Relaxed structures from a DFT study of an N vacancy near the interface of Si3N4 on the polar faces of GaN

They can include metastable forms and reference structures, such as a clean host or a free molecule. Learned potentials proposed many of the starting structures, and made any amorphous part.

A periodic cell (Ga75H21N145Si50, charge +1), relaxed in r2SCAN:
291
Lattice="11.4786 0 0 -0.4415 11.4701 0 -0.2932 -0.2245 23.9293" pbc="T T T"
H 7.282 10.246 0.044
N 10.172 1.188 0.454
N 0.042 6.574 0.524
N 9.187 4.365 0.692
N 6.11 4.928 0.749
N 1.691 0.388 0.849
N 7.007 1.921 0.782
N 3.866 2.643 0.798
N 0.775 3.513 0.824
N 3.065 5.731 0.845
N 2.17 8.814 0.848
N 10.544 9.593 0.786
N 4.285 11.07 0.834
N 8.3 7.315 0.92
N 5.264 8.044 0.914
N 7.426 10.367 1.032
Ga 8.745 2.46 1.266
Ga 10.139 7.794 1.34
Ga 9.244 10.931 1.337
Ga 0.412 1.636 1.373
Ga 5.701 3.117 1.412
Ga 2.603 4.034 1.438
Ga 10.967 4.828 1.415
Ga 4.747 6.227 1.423
Ga 1.79 6.984 1.359
Ga 0.847 10.139 1.402
Ga 6.534 0.238 1.462
Ga 3.36 0.869 1.498
Ga 7.837 5.519 1.452
Ga 3.911 9.296 1.526
Ga 6.999 8.575 1.575
N 0.359 1.713 3.343
N 8.798 2.477 3.273
N 10.974 4.802 3.333
N 1.696 7.059 3.346
N 10.109 7.817 3.302
N 9.226 10.912 3.308
N 6.536 0.173 3.409
N 3.471 0.926 3.43
N 5.657 3.23 3.365
N 2.579 3.97 3.387
N 7.872 5.521 3.371
N 4.815 6.289 3.386
N 3.911 9.338 3.436
N 0.817 10.096 3.373
N 7.005 8.586 3.474
Ga 1.678 0.423 4.008
Ga 10.095 1.213 4.002
Ga 7.016 1.971 3.972
Ga 3.904 2.714 4.039
Ga 0.811 3.484 3.997
Ga 9.214 4.244 3.98
Ga 6.103 5.003 4.022
Ga 3.024 5.777 3.982
Ga -0.049 6.575 4.013
Ga 8.356 7.307 4.016
Ga 2.12 8.832 4.032
Ga 10.533 9.617 3.983
Ga 7.46 10.403 4.016
Ga 5.232 8.056 4.07
Ga 4.347 11.134 4.07
N 7.008 1.976 5.938
N 9.216 4.264 5.931
N 3.021 5.792 5.946
N 10.529 9.634 5.942
N 1.686 0.444 5.974
N 10.094 1.213 5.963
N 3.903 2.733 5.986
N 0.811 3.498 5.953
N 6.115 5.02 5.962
N -0.066 6.571 5.959
N 8.345 7.331 5.956
N 5.227 8.083 6
N 2.128 8.863 5.978
N 7.455 10.403 5.965
N 4.343 11.15 6.01
Ga 6.561 0.198 6.606
Ga 3.445 0.956 6.629
Ga 0.38 1.722 6.631
Ga 8.764 2.484 6.591
Ga 5.675 3.235 6.598
Ga 2.576 4.014 6.604
Ga 10.98 4.779 6.59
Ga 7.885 5.543 6.564
Ga 4.783 6.288 6.601
Ga 1.71 7.074 6.595
Ga 10.103 7.865 6.604
Ga 7.007 8.613 6.579
Ga 3.893 9.36 6.618
Ga 0.807 10.139 6.631
Ga 9.217 10.9 6.615
N 8.758 2.501 8.545
N 5.667 3.241 8.55
N 10.99 4.795 8.543
N 7.879 5.572 8.5
N 4.787 6.295 8.549
N 1.713 7.093 8.537
N 6.998 8.63 8.521
N 6.547 0.197 8.567
N 3.444 0.971 8.587
N 0.389 1.73 8.605
N 2.574 4.023 8.562
N 10.107 7.907 8.555
N 3.888 9.362 8.558
N 0.816 10.153 8.605
N 9.215 10.912 8.575
Ga 9.202 4.309 9.129
Ga -0.057 6.606 9.143
Ga 8.333 7.36 9.127
Ga 5.235 8.092 9.138
Ga 10.084 1.231 9.199
Ga 6.992 1.982 9.193
Ga 3.895 2.758 9.214
Ga 0.827 3.52 9.24
Ga 6.129 5.025 9.154
Ga 3.01 5.808 9.194
Ga 2.131 8.862 9.229
Ga 7.445 10.4 9.187
Ga 4.318 11.146 9.177
Ga 1.706 0.448 9.293
Ga 10.544 9.682 9.289
N 8.34 7.398 11.045
N 10.06 1.258 11.142
N 9.19 4.364 11.053
N 6.139 5.01 11.104
N 3.002 5.822 11.138
N -0.064 6.655 11.066
N 5.247 8.079 11.076
N 4.277 11.111 11.12
N 6.988 1.974 11.166
N 3.892 2.778 11.176
N 0.816 3.544 11.238
N 2.141 8.849 11.19
N 7.432 10.409 11.155
N 1.724 0.447 11.295
N 10.554 9.759 11.327
Ga 6.483 0.162 11.718
Ga 8.77 2.586 11.692
Ga 10.952 4.887 11.652
Ga 7.864 5.648 11.721
Ga 4.796 6.287 11.679
Ga 10.085 7.916 11.744
Ga 6.998 8.61 11.713
Ga 3.505 0.988 11.842
Ga 5.67 3.247 11.768
Ga 1.673 7.065 11.821
Ga 3.926 9.301 11.754
Ga 0.344 1.732 11.86
Ga 2.588 4.075 11.903
Ga 9.124 11.014 11.867
Ga 0.923 10.117 12.02
H 0.192 1.549 13.397
N 6.091 -0.038 13.548
H 3.914 1.191 13.462
N 8.941 2.985 13.542
N 10.78 5.229 13.586
N 8.066 5.817 13.645
N 5.006 6.168 13.572
N 9.987 7.852 13.65
N 6.979 8.341 13.618
N 1.398 7.14 13.749
N 5.56 3.193 13.847
N 2.918 4.326 13.777
N 4.043 8.715 13.759
N 9.003 0.01 13.943
H -0.029 4.562 13.999
N 1.555 9.825 13.985
H 6.528 3.438 14.084
Si 9.135 4.607 14.078
H 4.238 9.661 14.124
Si 8.389 7.46 14.172
Si 5.486 7.663 14.201
Si 4.522 4.723 14.295
Si -0.225 6.86 14.266
H 0.434 2.691 14.426
Si 5.533 1.333 14.497
Si 2.374 8.348 14.496
H 9.305 10.988 14.486
Si 6.937 11.199 14.641
Si 8.814 1.736 14.683
N 0.542 3.414 15.145
N 7.22 1.412 15.231
Si 2.161 3.935 15.251
Si 0.868 10.596 15.274
N 1.498 0.811 15.493
N 9.192 4.354 15.745
N 10.645 10.658 15.698
N 3.369 2.76 15.803
N 4.637 0.495 15.897
N 10.071 1.85 15.89
N 5.679 7.717 15.92
N 8.453 7.908 15.892
N 4.651 4.933 16.013
N -0.385 6.808 16.019
N 6.579 10.265 16.021
Si 3.01 1.194 16.223
Si 10.592 3.468 16.154
N 2.788 8.044 16.198
Si -0.129 0.825 16.265
H 9.047 5.146 16.357
N 1.943 5.232 16.442
Si 7.021 8.651 16.479
H 6.641 2.281 16.739
Si 4.603 3.423 16.817
Si 9.818 7.622 16.902
Si 4.358 7.945 16.926
N 1.251 10.028 16.928
Si 5.18 10.904 16.944
Si 3.446 5.395 17.214
Si 0.485 5.753 17.158
Si -0.396 10.233 17.325
N 5.97 2.665 17.43
N 11.066 4.186 17.605
Si 2.469 9.16 17.632
N 4.195 9.601 17.576
H 6.867 6.061 17.788
N 2.624 1.288 17.877
N -0.158 0.365 18.011
N 10.269 8.952 17.965
N 9.45 6.457 18.087
N 4.08 6.686 18.125
N 3.631 3.947 18.167
N 7.002 8.845 18.2
N 6.559 0.197 18.342
H 2.003 0.591 18.259
N 0.623 6.757 18.583
Si 7.972 6.042 18.762
Si 6.04 1.767 18.881
Si 2.881 2.616 18.884
Si 10.079 3.886 19.039
Si 7.236 10.443 18.968
N 9.623 2.224 19.173
Si 10.355 0.696 19.426
N 8.435 4.527 19.393
Si 10.609 6.484 19.4
N 2.124 8.812 19.388
N 8.902 10.711 19.513
H 8.725 2.241 19.656
Si 6.457 8.149 19.749
Si 10.058 9.294 19.664
N 4.325 1.956 19.767
Si 4.278 6.216 19.838
Si 1.618 7.221 19.947
N 1.643 2.953 20.04
N -0.437 4.917 20.05
N 5.442 4.857 20.174
N 7.473 6.867 20.223
N 6.638 2.58 20.279
N 2.587 5.807 20.26
N 9.895 7.746 20.33
N 4.869 7.835 20.353
N 6.515 9.776 20.375
N 2.294 0.224 20.468
Si 7.161 4.224 20.466
Si 1.239 4.585 20.612
N -0.062 9.875 20.613
Si 4.039 0.389 20.673
Si 5.037 3.245 20.716
Si 1.689 9.979 20.655
Si 4.606 9.51 20.996
N 11.057 0.905 21.128
Si 1.255 1.489 21.05
H -0.402 10.704 21.124
N 0.706 7.295 21.541
Si 8.688 7.339 21.472
H 0.157 8.154 21.519
N 2.99 9.656 21.902
Si 7.193 10.051 21.957
N 8.351 0.237 22.184
N 7.351 4.353 22.205
N 4.531 3.486 22.326
N 0.819 4.746 22.311
N 9.564 5.972 22.337
N 8.159 8.704 22.306
N 4.165 0.825 22.371
Si 9.825 1.206 22.527
N 10.119 2.983 22.519
N 5.453 10.001 22.502
H 7.599 0.778 22.639
N 1.707 2.184 22.559
H 5.34 6.032 22.55
Si -0.139 6.158 22.634
Si 8.976 4.36 22.858
Si 5.74 4.667 22.938
Si 3.457 2.261 23.011
Si 0.407 3.271 23.032
Si 3.986 10.733 23.037
H 10.197 9.371 23.694
H 7.94 7.25 23.841
H 5.002 7.894 23.825
H 1.962 8.618 23.755

A periodic cell (Ga75H21N145Si50, charge +3), relaxed in r2SCAN:
291
Lattice="11.4786 0 0 -0.4415 11.4701 0 -0.2932 -0.2245 23.9293" pbc="T T T"
H 7.202 10.454 0.175
N 10.207 1.246 0.459
N 0.082 6.65 0.523
N 9.204 4.407 0.684
N 6.135 4.968 0.735
N 6.986 1.915 0.783
N 3.865 2.729 0.843
N 3.096 5.805 0.826
N 2.247 8.909 0.837
N 10.608 9.651 0.802
N 1.744 0.465 0.863
N 0.792 3.594 0.863
N 8.343 7.364 0.926
N 5.325 8.124 0.902
N 4.435 11.242 0.995
N 7.524 10.431 1.15
Ga 8.761 2.495 1.255
Ga 0.443 1.695 1.396
Ga 5.719 3.169 1.445
Ga 10.973 4.896 1.439
Ga 4.78 6.304 1.414
Ga 1.837 7.068 1.367
Ga 10.171 7.862 1.359
Ga 0.899 10.212 1.416
Ga 9.319 10.982 1.379
Ga 2.616 4.132 1.482
Ga 7.862 5.575 1.451
Ga 3.996 9.404 1.502
Ga 3.394 0.943 1.561
Ga 7.064 8.64 1.597
Ga 6.692 0.29 1.719
N 8.809 2.512 3.264
N 10.99 4.85 3.346
N 1.725 7.111 3.342
N 10.139 7.861 3.314
N 0.383 1.761 3.357
N 5.684 3.269 3.383
N 2.601 4.027 3.411
N 7.894 5.558 3.366
N 4.841 6.338 3.376
N 3.951 9.395 3.422
N 0.856 10.144 3.378
N 9.28 10.954 3.352
N 3.495 0.978 3.478
N 7.04 8.622 3.498
N 6.596 0.225 3.586
Ga 1.698 0.467 4.032
Ga 10.119 1.257 4.021
Ga 0.83 3.53 4.01
Ga 9.231 4.281 3.983
Ga 6.124 5.053 4.026
Ga 3.052 5.832 3.994
Ga -0.021 6.621 4.021
Ga 8.385 7.338 4.027
Ga 2.162 8.88 4.03
Ga 10.578 9.654 4.003
Ga 7.049 2.044 4.052
Ga 3.925 2.766 4.067
Ga 5.262 8.102 4.07
Ga 7.528 10.417 4.079
Ga 4.364 11.174 4.114
N 9.229 4.281 5.932
N 1.698 0.469 5.991
N 10.106 1.239 5.978
N 7.026 2.014 5.991
N 3.918 2.762 6.005
N 0.825 3.522 5.96
N 6.129 5.044 5.964
N 3.036 5.817 5.951
N -0.048 6.592 5.962
N 8.365 7.345 5.964
N 5.244 8.105 6.001
N 2.15 8.885 5.977
N 10.553 9.652 5.956
N 7.484 10.415 6.012
N 4.356 11.171 6.044
Ga 6.581 0.216 6.617
Ga 3.457 0.981 6.639
Ga 0.391 1.746 6.637
Ga 8.786 2.509 6.617
Ga 5.685 3.266 6.621
Ga 2.586 4.039 6.607
Ga 10.991 4.8 6.588
Ga 7.899 5.559 6.566
Ga 4.798 6.311 6.6
Ga 1.724 7.096 6.593
Ga 10.119 7.882 6.606
Ga 7.024 8.621 6.589
Ga 3.91 9.375 6.624
Ga 0.828 10.156 6.633
Ga 9.245 10.92 6.632
N 10.988 4.792 8.543
N 7.883 5.567 8.503
N 4.789 6.29 8.546
N 1.713 7.09 8.535
N 7.003 8.624 8.529
N 6.553 0.196 8.576
N 3.447 0.974 8.596
N 0.389 1.732 8.611
N 8.762 2.499 8.564
N 5.669 3.242 8.567
N 2.574 4.021 8.566
N 10.109 7.906 8.556
N 3.896 9.358 8.564
N 0.821 10.154 8.607
N 9.223 10.913 8.589
Ga 9.203 4.305 9.13
Ga -0.06 6.601 9.13
Ga 8.337 7.353 9.121
Ga 5.241 8.081 9.127
Ga 10.088 1.229 9.203
Ga 6.994 1.976 9.197
Ga 3.897 2.76 9.208
Ga 0.825 3.519 9.234
Ga 6.132 5.025 9.151
Ga 3.012 5.804 9.181
Ga 2.134 8.857 9.208
Ga 7.448 10.394 9.178
Ga 4.325 11.145 9.159
Ga 1.705 0.45 9.273
Ga 10.546 9.675 9.277
N 8.334 7.375 11.042
N 10.053 1.237 11.148
N 9.176 4.334 11.057
N 6.129 4.988 11.102
N 2.99 5.792 11.13
N -0.086 6.627 11.055
N 5.242 8.045 11.065
N 4.271 11.093 11.111
N 6.976 1.942 11.173
N 3.887 2.756 11.182
N 0.803 3.519 11.237
N 2.132 8.823 11.17
N 7.422 10.384 11.15
N 1.716 0.433 11.289
N 10.544 9.736 11.32
Ga 10.935 4.859 11.636
Ga 6.477 0.131 11.716
Ga 8.755 2.556 11.687
Ga 7.854 5.622 11.702
Ga 4.782 6.253 11.665
Ga 10.073 7.894 11.731
Ga 6.989 8.586 11.69
Ga 3.923 9.275 11.7
Ga 3.497 0.966 11.772
Ga 5.671 3.225 11.761
Ga 1.652 7.032 11.769
Ga 9.112 10.988 11.841
Ga 0.331 1.711 11.851
Ga 2.57 4.046 11.884
Ga 0.908 10.097 11.961
H 0.177 1.492 13.391
H 3.974 1.18 13.522
N 8.887 2.938 13.547
N 5.598 11.338 13.545
N 10.749 5.176 13.579
N 8.034 5.774 13.63
N 4.958 6.112 13.573
N 9.963 7.809 13.642
N 6.956 8.304 13.598
N 1.369 7.092 13.706
N 4.038 8.672 13.701
N 5.541 3.147 13.831
N 2.899 4.227 13.77
N 8.932 -0.023 13.948
N 1.547 9.797 13.927
H -0.057 4.509 13.978
H 6.506 3.376 14.091
Si 9.094 4.56 14.066
Si 8.357 7.41 14.142
H 4.238 9.623 14.053
Si -0.255 6.806 14.234
Si 5.471 7.611 14.152
Si 4.506 4.64 14.272
Si 5.421 1.247 14.441
H 0.358 2.611 14.39
Si 2.366 8.312 14.353
H 9.247 10.954 14.469
Si 6.877 11.137 14.639
Si 8.731 1.687 14.678
N 0.497 3.309 15.133
N 7.13 1.344 15.242
Si 2.125 3.811 15.213
Si 0.812 10.544 15.194
N 1.47 0.735 15.511
N 10.59 10.623 15.607
N 9.145 4.308 15.738
N 3.346 2.634 15.811
N 9.991 1.802 15.903
N 5.673 7.644 15.887
N 8.402 7.827 15.869
N 4.562 0.327 15.958
N 4.619 4.81 16.003
N -0.42 6.739 15.995
N 6.535 10.188 16.035
Si 10.545 3.419 16.134
N 2.834 8 16.058
Si -0.183 0.783 16.211
Si 2.969 1.081 16.275
N 1.883 5.136 16.393
H 8.992 5.096 16.352
Si 6.999 8.576 16.498
H 6.568 2.11 16.744
Si 4.587 3.303 16.814
Si 9.757 7.523 16.854
Si 4.345 7.724 16.852
N 1.163 9.903 16.856
Si 5.193 10.841 16.965
Si 0.433 5.679 17.122
Si 3.367 5.222 17.157
Si -0.493 10.17 17.225
Si 2.359 8.951 17.396
N 5.927 2.522 17.462
N 11.025 4.156 17.583
N 4.172 9.39 17.752
N -0.191 0.288 17.945
N 2.538 1.156 17.941
H 6.783 6.036 17.877
N 10.181 8.884 17.852
N 3.973 6.529 18.029
H 1.629 0.72 18.114
N 9.382 6.41 18.093
N 3.591 3.826 18.166
N 6.97 8.77 18.222
H 8.959 2.103 18.294
N 6.481 0.07 18.401
N 0.573 6.722 18.547
Si 7.917 5.997 18.816
Si 5.997 1.653 18.928
Si 2.812 2.521 18.908
Si 10.05 3.859 19.032
Si 7.226 10.346 19.022
N 9.622 2.177 19.067
N 2.247 8.618 19.222
Si 10.324 0.667 19.398
N 8.391 4.446 19.353
Si 10.557 6.457 19.374
N 8.905 10.671 19.448
Si 4.009 9.017 19.535
Si 10 9.249 19.519
Si 4.271 5.998 19.707
N 4.259 1.844 19.827
Si 6.491 8.106 19.849
Si 1.574 7.098 19.918
N 1.569 2.958 20.028
N 10.999 4.895 20.041
N 5.44 4.734 20.116
N 4.839 7.643 20.116
Si 1.69 10.201 20.128
N 2.565 5.721 20.209
N 0.015 9.913 20.197
N 6.585 2.456 20.323
N 7.493 6.822 20.306
N 9.919 7.759 20.309
N 6.586 9.696 20.435
N 3.472 10.314 20.443
Si 7.187 4.064 20.467
N 2.111 0.36 20.627
Si 1.192 4.567 20.613
Si 5.017 3.169 20.741
H -0.31 10.677 20.821
Si 3.787 0.474 20.877
N 10.99 0.933 21.087
Si 1.107 1.611 21.108
H 0.21 8.194 21.433
N 0.759 7.341 21.509
Si 8.734 7.357 21.502
Si 7.281 10.074 21.981
N 8.455 0.275 22.128
N 7.373 4.296 22.187
N 4.525 3.493 22.337
N 0.821 4.802 22.307
N 9.598 5.993 22.334
N 8.261 8.723 22.339
N 4.126 0.864 22.479
Si 9.839 1.244 22.522
N 10.161 3.025 22.521
H 5.388 6.025 22.48
H 7.684 0.753 22.603
N 1.672 2.268 22.589
Si -0.12 6.211 22.66
N 5.821 10.326 22.799
Si 9 4.382 22.854
Si 5.77 4.675 22.932
Si 3.396 2.362 23.082
Si 0.395 3.358 23.088
Si 5.14 -0.173 23.351
H 1.983 8.682 23.746
H 10.224 9.427 23.712
H 5.09 7.984 23.815
H 7.983 7.334 23.851

A periodic cell (Ga75H21N145Si50, charge +3), relaxed in r2SCAN:
291
Lattice="11.4786 0 0 -0.4415 11.4701 0 -0.2932 -0.2245 23.9293" pbc="T T T"
H 7.194 10.302 0.113
N 10.154 1.179 0.402
N 0.039 6.602 0.543
N 6.744 1.638 0.572
N 9.14 4.335 0.675
N 6.1 4.881 0.748
N 1.699 0.41 0.84
N 3.787 2.705 0.845
N 0.743 3.549 0.846
N 3.052 5.757 0.835
N 2.198 8.858 0.82
N 10.565 9.59 0.793
N 8.308 7.286 0.926
N 5.282 8.052 0.898
N 4.435 11.188 0.946
Ga 8.702 2.394 1.148
N 7.46 10.341 1.087
Ga 0.41 1.653 1.369
Ga 5.623 3.087 1.406
Ga 10.926 4.841 1.436
Ga 4.731 6.233 1.439
Ga 1.796 7.022 1.378
Ga 10.14 7.8 1.368
Ga 3.95 9.37 1.449
Ga 0.859 10.162 1.41
Ga 9.275 10.908 1.356
Ga 3.362 0.881 1.522
Ga 2.552 4.095 1.499
Ga 7.815 5.498 1.468
Ga 7.023 8.541 1.599
Ga 6.614 0.116 1.799
N 8.722 2.438 3.164
N 0.332 1.717 3.333
N 5.655 3.194 3.339
N 10.943 4.798 3.341
N 1.686 7.065 3.348
N 10.097 7.813 3.317
N 9.226 10.896 3.319
N 3.456 0.926 3.45
N 2.558 3.981 3.42
N 7.852 5.506 3.373
N 4.803 6.283 3.388
N 3.916 9.35 3.387
N 0.817 10.1 3.369
N 7.004 8.571 3.49
N 6.565 0.159 3.625
Ga 1.656 0.426 4.026
Ga 10.068 1.205 3.988
Ga 0.786 3.481 4.016
Ga 9.184 4.218 3.96
Ga 6.084 4.992 4.027
Ga 3.01 5.787 4.013
Ga -0.06 6.572 4.028
Ga 8.35 7.285 4.041
Ga 2.128 8.838 4.028
Ga 10.544 9.607 4.004
Ga 7.005 1.99 4.061
Ga 3.882 2.71 4.06
Ga 5.217 8.059 4.072
Ga 7.504 10.348 4.113
Ga 4.303 11.117 4.125
N 10.069 1.206 5.947
N 9.197 4.234 5.909
N 1.669 0.439 5.982
N 6.995 1.978 5.987
N 3.892 2.726 5.995
N 0.794 3.487 5.959
N 6.096 5.002 5.958
N 3.007 5.785 5.959
N -0.079 6.559 5.964
N 8.334 7.309 5.968
N 5.214 8.075 5.999
N 2.123 8.855 5.972
N 10.523 9.623 5.951
N 7.458 10.375 6.027
N 4.322 11.137 6.045
Ga 6.548 0.181 6.634
Ga 0.358 1.713 6.641
Ga 8.758 2.473 6.624
Ga 5.652 3.231 6.637
Ga 2.559 4.006 6.619
Ga 10.96 4.766 6.593
Ga 7.871 5.518 6.569
Ga 4.77 6.279 6.613
Ga 1.696 7.067 6.606
Ga 10.091 7.852 6.619
Ga 6.993 8.582 6.612
Ga 3.88 9.342 6.644
Ga 0.802 10.128 6.643
Ga 9.221 10.891 6.645
Ga 3.425 0.951 6.655
N 10.971 4.777 8.542
N 7.864 5.549 8.502
N 1.698 7.076 8.542
N 6.983 8.607 8.543
N 6.533 0.18 8.585
N 3.429 0.959 8.605
N 0.371 1.715 8.61
N 8.745 2.482 8.564
N 5.648 3.225 8.574
N 2.558 4.006 8.57
N 4.773 6.277 8.554
N 10.092 7.891 8.561
N 3.878 9.344 8.574
N 0.805 10.139 8.611
N 9.207 10.9 8.593
Ga 9.187 4.291 9.142
Ga -0.073 6.588 9.147
Ga 8.321 7.337 9.138
Ga 10.073 1.216 9.221
Ga 6.976 1.964 9.215
Ga 3.877 2.745 9.238
Ga 0.811 3.505 9.249
Ga 6.115 5.01 9.17
Ga 2.996 5.79 9.203
Ga 5.221 8.07 9.156
Ga 2.118 8.844 9.233
Ga 7.432 10.382 9.201
Ga 4.304 11.13 9.193
Ga 1.689 0.435 9.303
Ga 10.533 9.664 9.299
N 9.172 4.34 11.062
N 6.123 4.99 11.116
N 2.987 5.798 11.148
N -0.084 6.631 11.067
N 8.326 7.376 11.054
N 5.233 8.052 11.089
N 4.263 11.092 11.137
N 10.048 1.24 11.159
N 6.969 1.95 11.184
N 3.876 2.761 11.201
N 0.803 3.526 11.246
N 2.128 8.823 11.186
N 7.416 10.389 11.166
N 1.709 0.433 11.305
N 10.539 9.738 11.332
Ga 6.469 0.138 11.738
Ga 8.752 2.564 11.702
Ga 10.934 4.864 11.653
Ga 7.848 5.626 11.726
Ga 4.779 6.261 11.695
Ga 10.071 7.895 11.748
Ga 6.983 8.59 11.717
Ga 3.491 0.969 11.844
Ga 5.657 3.23 11.786
Ga 1.653 7.041 11.81
Ga 3.911 9.276 11.751
Ga 0.329 1.718 11.872
Ga 2.571 4.058 11.926
Ga 9.108 10.994 11.871
Ga 0.911 10.094 12.002
H 0.175 1.55 13.413
H 3.935 1.189 13.493
N 6.068 -0.068 13.572
N 8.908 2.963 13.551
N 10.759 5.196 13.588
N 8.044 5.793 13.649
N 4.989 6.138 13.591
N 6.964 8.323 13.624
N 1.377 7.11 13.74
N 9.972 7.823 13.656
N 2.907 4.298 13.809
N 4.036 8.687 13.752
N 5.546 3.174 13.868
N 1.565 9.805 13.945
N 8.967 0.002 13.955
H -0.046 4.534 13.996
H 6.516 3.413 14.106
Si 9.11 4.582 14.082
H 4.227 9.636 14.11
Si 8.369 7.431 14.164
Si 5.475 7.636 14.197
Si 4.515 4.694 14.322
Si -0.243 6.824 14.258
H 0.423 2.694 14.435
Si 5.487 1.31 14.496
Si 2.369 8.313 14.459
H 9.28 10.981 14.486
Si 8.774 1.72 14.691
Si 6.913 11.183 14.663
N 0.531 3.397 15.176
Si 0.86 10.597 15.205
N 7.184 1.392 15.266
Si 2.156 3.912 15.281
N 1.488 0.806 15.486
N 10.629 10.655 15.62
N 3.364 2.736 15.842
N 9.163 4.33 15.753
N 4.605 0.467 15.924
N 10.034 1.838 15.908
N 5.675 7.68 15.921
N 8.427 7.867 15.89
N -0.402 6.752 16.014
N 4.653 4.9 16.055
N 6.574 10.246 16.059
Si -0.151 0.809 16.221
Si 2.987 1.17 16.249
Si 10.571 3.456 16.16
N 2.791 7.966 16.161
H 9.014 5.128 16.356
N 1.948 5.192 16.496
Si 7.005 8.617 16.476
H 6.586 2.175 16.784
N 1.23 9.992 16.835
Si 4.6 3.387 16.852
Si 9.792 7.56 16.873
Si 4.36 7.897 16.924
Si 5.138 10.861 16.94
Si 0.468 5.709 17.158
Si -0.417 10.188 17.23
Si 3.454 5.361 17.264
N 5.942 2.594 17.492
Si 2.446 9.098 17.491
N 4.164 9.555 17.538
N 11.032 4.177 17.617
N 2.56 1.25 17.912
H 6.796 6.068 17.862
N 10.251 8.91 17.884
N -0.176 0.303 17.963
H 1.725 0.72 18.147
N 9.4 6.436 18.097
N 3.643 3.905 18.224
N 4.104 6.668 18.168
N 6.965 8.8 18.219
H 8.943 2.127 18.29
N 6.485 0.131 18.407
N 0.576 6.688 18.59
Si 7.938 6.007 18.787
Si 5.981 1.701 18.942
Si 2.833 2.591 18.905
Si 7.206 10.4 18.949
N 9.597 2.187 19.074
Si 10.048 3.872 19.051
N 2.026 8.758 19.19
Si 10.321 0.676 19.377
N 8.38 4.469 19.37
Si 10.563 6.464 19.389
N 8.872 10.676 19.452
Si 10.05 9.282 19.552
Si 6.481 8.087 19.76
N 4.25 1.881 19.856
Si 4.267 6.208 19.883
Si 1.574 7.239 19.9
N 1.592 3.022 20.035
N 10.974 4.905 20.085
N 5.431 4.838 20.204
Si 1.72 10.146 20.184
N 2.562 5.843 20.266
N 7.512 6.857 20.27
N 9.921 7.776 20.316
N 6.558 2.517 20.355
N 6.537 9.736 20.423
N -0.011 9.955 20.35
Si 7.147 4.141 20.475
N 4.912 7.806 20.484
N 2.121 0.372 20.562
Si 1.202 4.641 20.614
Si 4.973 3.247 20.744
N 3.499 10.314 20.706
Si 3.763 0.515 20.945
H -0.339 10.7 20.973
N 10.978 0.992 21.072
Si 1.117 1.633 21.054
Si 4.898 9.481 21.113
Si 8.732 7.386 21.481
H 0.182 8.239 21.5
H 7.692 0.961 21.645
N 0.733 7.385 21.554
N 8.404 0.342 22.049
Si 7.355 10.152 21.96
N 7.346 4.332 22.204
N 4.465 3.574 22.347
N 0.808 4.82 22.321
N 8.256 8.785 22.316
N 9.562 6.024 22.357
N 4.16 0.97 22.519
Si 9.83 1.281 22.478
N 10.123 3.046 22.519
N 5.626 10.338 22.539
N 1.645 2.269 22.569
H 5.401 6.088 22.587
Si -0.134 6.23 22.658
Si 8.966 4.401 22.85
Si 5.737 4.697 22.936
Si 3.352 2.416 23.073
Si 0.373 3.364 23.063
Si 5.342 0.171 23.465
H 1.904 8.621 23.728
H 10.203 9.361 23.702
H 7.955 7.201 23.848
H 5.052 7.833 23.81
